Relaxed structures: Pd(111) on LaAlO3(10−14) (rhombohedral perovskite structure)

The metal film is strained to fit the substrate, and the learned potential PET-MAD placed it. DFT then relaxed the substrate's upper half and the film's two nearest planes, with the rest of the film rigid.

The strained film alone (48 Pd atoms), relaxed in r2SCAN+rVV10:
48
Lattice="-3.0925 4.3695 0 -12.3478 -8.7391 0 0 0 29.7105" pbc="T T F"
Pd -11.024 -7.005 17.509
Pd -12.571 -4.82 17.514
Pd -9.744 -4.45 17.52
Pd -6.925 -4.046 17.519
Pd -11.295 -2.268 17.515
Pd -8.473 -1.862 17.522
Pd -5.644 -1.494 17.514
Pd -2.814 -1.149 17.516
Pd -7.202 0.685 17.506
Pd -4.362 1.034 17.526
Pd -1.509 1.385 17.528
Pd -3.062 3.565 17.517
Pd -12.617 -6.472 19.725
Pd -9.797 -6.1 19.725
Pd -14.167 -4.289 19.725
Pd -11.343 -3.915 19.73
Pd -8.515 -3.542 19.733
Pd -5.684 -3.182 19.725
Pd -10.064 -1.358 19.722
Pd -7.229 -0.994 19.724
Pd -4.39 -0.644 19.729
Pd -1.555 -0.283 19.733
Pd -5.941 1.539 19.726
Pd -3.104 1.901 19.727
Pd -12.64 -8.117 21.911
Pd -14.186 -5.932 21.911
Pd -11.355 -5.568 21.911
Pd -8.524 -5.204 21.911
Pd -12.901 -3.383 21.911
Pd -10.07 -3.019 21.911
Pd -7.239 -2.655 21.911
Pd -4.408 -2.29 21.911
Pd -8.785 -0.47 21.911
Pd -5.954 -0.106 21.911
Pd -3.123 0.258 21.911
Pd -4.669 2.443 21.911
Pd -11.268 -7.146 24.158
Pd -12.814 -4.961 24.158
Pd -9.983 -4.597 24.158
Pd -7.152 -4.233 24.158
Pd -11.529 -2.412 24.158
Pd -8.698 -2.048 24.158
Pd -5.867 -1.684 24.158
Pd -3.036 -1.319 24.158
Pd -7.413 0.501 24.158
Pd -4.582 0.865 24.158
Pd -1.751 1.229 24.158
Pd -3.297 3.414 24.158

The substrate's slab alone (16 Al, 16 La and 48 O atoms), relaxed in r2SCAN+rVV10:
80
Lattice="-3.0925 4.3695 0 -12.3478 -8.7391 0 0 0 29.7105" pbc="T T F"
O -13.299 -7.357 5.5
O -11.366 -3.542 5.5
O -7.125 -2.988 5.5
O -5.192 0.827 5.5
La -12.354 -5.456 6.442
La -9.259 -3.283 6.442
La -6.18 -1.087 6.442
La -3.085 1.086 6.442
O -7.738 -5.425 6.476
O -13.868 -3.309 6.476
O -1.564 -1.055 6.476
O -7.694 1.06 6.476
Al -12.465 -8.553 6.59
Al -6.291 -4.184 6.59
Al -12.217 -2.357 6.59
Al -6.043 2.012 6.59
O -10.119 -5.405 7.612
O -8.467 -1.191 7.612
O -3.945 -1.035 7.612
O -2.293 3.178 7.612
O -12.986 -7.72 8.087
O -6.812 -3.35 8.087
O -11.604 -3.126 8.087
O -5.43 1.244 8.087
Al -13.883 -6.54 9.183
La -7.704 -5.452 9.212
O -12.399 -5.365 9.175
Al -10.79 -4.365 9.183
O -9.189 -3.355 9.175
La -13.882 -3.268 9.212
Al -7.709 -2.17 9.183
La -1.53 -1.082 9.212
O -6.225 -0.996 9.175
Al -4.616 0.005 9.183
O -3.015 1.014 9.175
La -7.708 1.101 9.212
O -10.058 -5.57 10.459
O -3.884 -1.201 10.459
O -8.604 -1.079 10.459
O -2.43 3.291 10.459
O -13.058 -7.511 10.608
O -11.431 -3.263 10.608
O -6.884 -3.141 10.608
O -5.257 1.106 10.608
Al -12.327 -8.717 11.883
La -12.328 -5.445 11.854
O -7.754 -5.357 11.891
Al -6.154 -4.348 11.883
O -13.81 -3.347 11.891
La -9.239 -3.262 11.854
Al -12.326 -2.173 11.883
La -6.154 -1.075 11.854
O -1.58 -0.988 11.891
O -7.636 1.023 11.891
La -3.065 1.108 11.854
Al -6.152 2.197 11.883
O -10.131 -5.362 12.978
O -8.431 -1.217 12.978
O -3.957 -0.992 12.978
O -2.257 3.152 12.978
O -12.998 -7.678 13.454
O -6.824 -3.308 13.454
O -11.569 -3.151 13.454
O -5.395 1.218 13.454
Al -13.993 -6.356 14.474
Al -10.653 -4.53 14.474
Al -7.82 -1.987 14.474
Al -4.479 -0.16 14.474
O -12.342 -5.404 14.587
La -7.685 -5.43 14.624
La -13.856 -3.258 14.623
O -9.206 -3.288 14.588
La -1.511 -1.061 14.624
O -6.168 -1.034 14.587
La -7.682 1.111 14.623
O -3.032 1.081 14.588
O -9.819 -5.725 15.565
O -14.843 -5.172 15.565
O -3.645 -1.356 15.565
O -8.67 -0.802 15.565

The strained film alone (48 Pd atoms), relaxed in r2SCAN+rVV10:
48
Lattice="-3.0925 4.3695 0 -12.3478 -8.7391 0 0 0 29.7105" pbc="T T F"
Pd -11.095 -6.736 17.831
Pd -12.641 -4.552 17.831
Pd -9.81 -4.188 17.831
Pd -6.979 -3.823 17.831
Pd -11.357 -2.003 17.831
Pd -8.526 -1.639 17.831
Pd -5.694 -1.275 17.831
Pd -2.863 -0.91 17.831
Pd -7.241 0.91 17.831
Pd -4.41 1.274 17.831
Pd -1.578 1.638 17.831
Pd -3.125 3.823 17.831
Pd -12.648 -6.195 20.058
Pd -9.817 -5.831 20.058
Pd -14.195 -4.01 20.058
Pd -11.364 -3.646 20.058
Pd -8.533 -3.282 20.058
Pd -5.701 -2.918 20.058
Pd -10.079 -1.097 20.058
Pd -7.248 -0.733 20.058
Pd -4.417 -0.369 20.058
Pd -1.585 -0.005 20.058
Pd -5.963 1.816 20.058
Pd -3.132 2.18 20.058
Pd -12.635 -7.823 22.251
Pd -14.181 -5.638 22.251
Pd -11.35 -5.274 22.251
Pd -8.519 -4.91 22.251
Pd -12.896 -3.09 22.251
Pd -10.065 -2.725 22.251
Pd -7.234 -2.361 22.251
Pd -4.403 -1.997 22.251
Pd -8.78 -0.177 22.251
Pd -5.949 0.187 22.251
Pd -3.118 0.552 22.251
Pd -4.664 2.736 22.251
Pd -11.263 -6.852 24.498
Pd -12.809 -4.668 24.498
Pd -9.978 -4.303 24.498
Pd -7.147 -3.939 24.498
Pd -11.524 -2.119 24.498
Pd -8.693 -1.755 24.498
Pd -5.862 -1.39 24.498
Pd -3.031 -1.026 24.498
Pd -7.408 0.794 24.498
Pd -4.577 1.158 24.498
Pd -1.746 1.523 24.498
Pd -3.292 3.707 24.498
